Relaxed surfaces of SiNAlC (P3m1)

Miller indices refer to the conventional cell with roughly a = 3.1 Å, c = 5.0 Å. A slab's termination, or an adsorbate's site, needn't be the most stable one. Unless it was free, the lattice is the bulk crystal's, which may come from another functional.

A (10-10) slab (6 Al, 6 C, 6 N and 6 Si atoms), relaxed in r2SCAN with the first 8 atoms held:
24
Lattice="3.0907 0 0 0 5.0218 0 0 0 28.1955" pbc="T T F"
N 1.545 1.798 12.313
Si 1.545 5.011 12.313
Al 0 2.447 13.206
C 0 4.45 13.206
N 0 1.798 14.99
Si 0 5.011 14.99
Al 1.545 2.447 15.882
C 1.545 4.45 15.882
N 1.545 1.766 7.04
Si 1.545 0.119 7.225
Al 0 2.434 7.775
C 0 4.406 7.824
N 0 1.795 9.626
Si 0 0.011 9.669
Al 1.545 2.435 10.527
C 1.545 4.442 10.512
N 1.545 1.798 17.661
Si 1.545 5.007 17.686
C 0 4.452 18.547
Al 0 2.452 18.556
N 0 1.757 20.364
Si 0 4.958 20.415
Al 1.545 2.509 21.084
C 1.545 4.39 21.172

A (11-20) slab (7 Al, 7 C, 7 N and 7 Si atoms), relaxed in r2SCAN:
28
Lattice="5.0218 0 0 0 5.3533 0 0 0 23.1922" pbc="T T F"
C 4.405 1.77 6.94
N 1.733 3.542 7.019
Al 2.531 1.912 7.081
Si 0.082 3.357 7.227
Si 5.003 0.901 8.447
N 1.788 0.901 8.483
Al 2.433 4.485 8.463
C 4.424 4.482 8.502
Al 2.446 1.798 10.05
C 4.456 1.782 10.044
N 1.794 3.589 10.05
Si 5.011 3.568 10.067
N 1.799 0.906 11.596
Si 5.012 0.905 11.596
Al 2.442 4.475 11.596
C 4.444 4.474 11.596
Al 2.446 1.798 13.142
C 4.456 1.782 13.148
N 1.794 3.589 13.142
Si 5.011 3.568 13.125
N 1.788 0.901 14.709
Si 5.003 0.901 14.745
Al 2.433 4.485 14.729
C 4.424 4.482 14.691
Si 0.082 3.357 15.965
Al 2.531 1.912 16.111
N 1.733 3.542 16.173
C 4.405 1.77 16.253

A (01-13) slab (16 Al, 16 C, 16 N and 16 Si atoms), relaxed in r2SCAN with the first 28 atoms held:
64
Lattice="6.1815 0 0 -1.5454 9.471 0 0 0 24.3253" pbc="T T F"
Al 1.545 5.08 10.078
Al 4.636 5.08 10.078
N 0 3.979 10.155
N 3.091 3.979 10.155
Si 1.545 0.751 10.269
Si 4.636 0.751 10.269
C 0 1.21 11.218
C 3.091 1.21 11.218
Al 0 7.349 11.497
Al 3.091 7.349 11.497
N 1.545 6.249 11.574
N 4.636 6.249 11.574
Si 0 3.02 11.688
Si 3.091 3.02 11.688
C 1.545 3.479 12.637
C 4.636 3.479 12.637
Al 0 0.148 12.916
Al 3.091 0.148 12.916
N 0 8.518 12.994
N 3.091 8.518 12.994
Si 1.545 5.29 13.108
Si 4.636 5.29 13.108
C 0 5.749 14.056
C 3.091 5.749 14.056
Al 1.545 2.417 14.335
Al 4.636 2.417 14.335
N 0 1.316 14.413
N 3.091 1.316 14.413
C 0.821 3.925 7.18
C 2.271 3.925 7.181
N 4.635 8.941 7.298
N 1.547 9.011 7.321
Al 1.531 0.325 7.527
Al 4.651 0.33 7.537
Si 0.109 5.548 7.591
Si 2.984 5.547 7.59
C 4.637 6.053 8.264
C 1.548 6.302 8.399
Al 0.061 2.808 8.623
Al 3.031 2.8 8.616
N 4.642 1.797 8.677
Si 4.641 7.931 8.745
N 1.541 1.676 8.775
Si 1.54 8.045 8.802
C 3.11 8.429 9.743
C -0.02 8.41 9.763
Si 0.004 7.567 14.532
Si 3.087 7.563 14.531
C 4.636 8.035 15.45
C 1.546 8.055 15.451
Al 0.001 4.777 15.822
N 1.542 3.629 15.864
N 4.638 3.63 15.864
Al 3.09 4.732 15.859
Si 0 0.324 16.004
Si 3.091 0.37 15.971
C 1.56 0.818 16.839
C 4.623 0.818 16.839
Al 1.548 6.835 17.003
Al 4.633 6.824 17.008
Si 1.179 2.498 17.18
Si 5.002 2.499 17.181
N 0.002 5.97 17.216
N 3.088 5.963 17.226

A (0001) slab (3 Al, 3 C, 3 N and 3 Si atoms), relaxed in r2SCAN with the first 4 atoms held:
12
Lattice="3.0907 0 0 -1.5454 2.6767 0 0 0 26.9823" pbc="T T F"
C 1.545 0.892 11.982
Si 0 1.784 12.543
N 0 1.784 14.351
Al 1.545 0.892 15
C 1.545 0.892 7.13
Si 0 1.784 7.504
N 0 1.784 9.35
Al 1.545 0.892 9.958
C 1.545 0.892 17.023
Si 0 1.784 17.563
N 0 1.784 19.393
Al 1.545 0.892 20.053
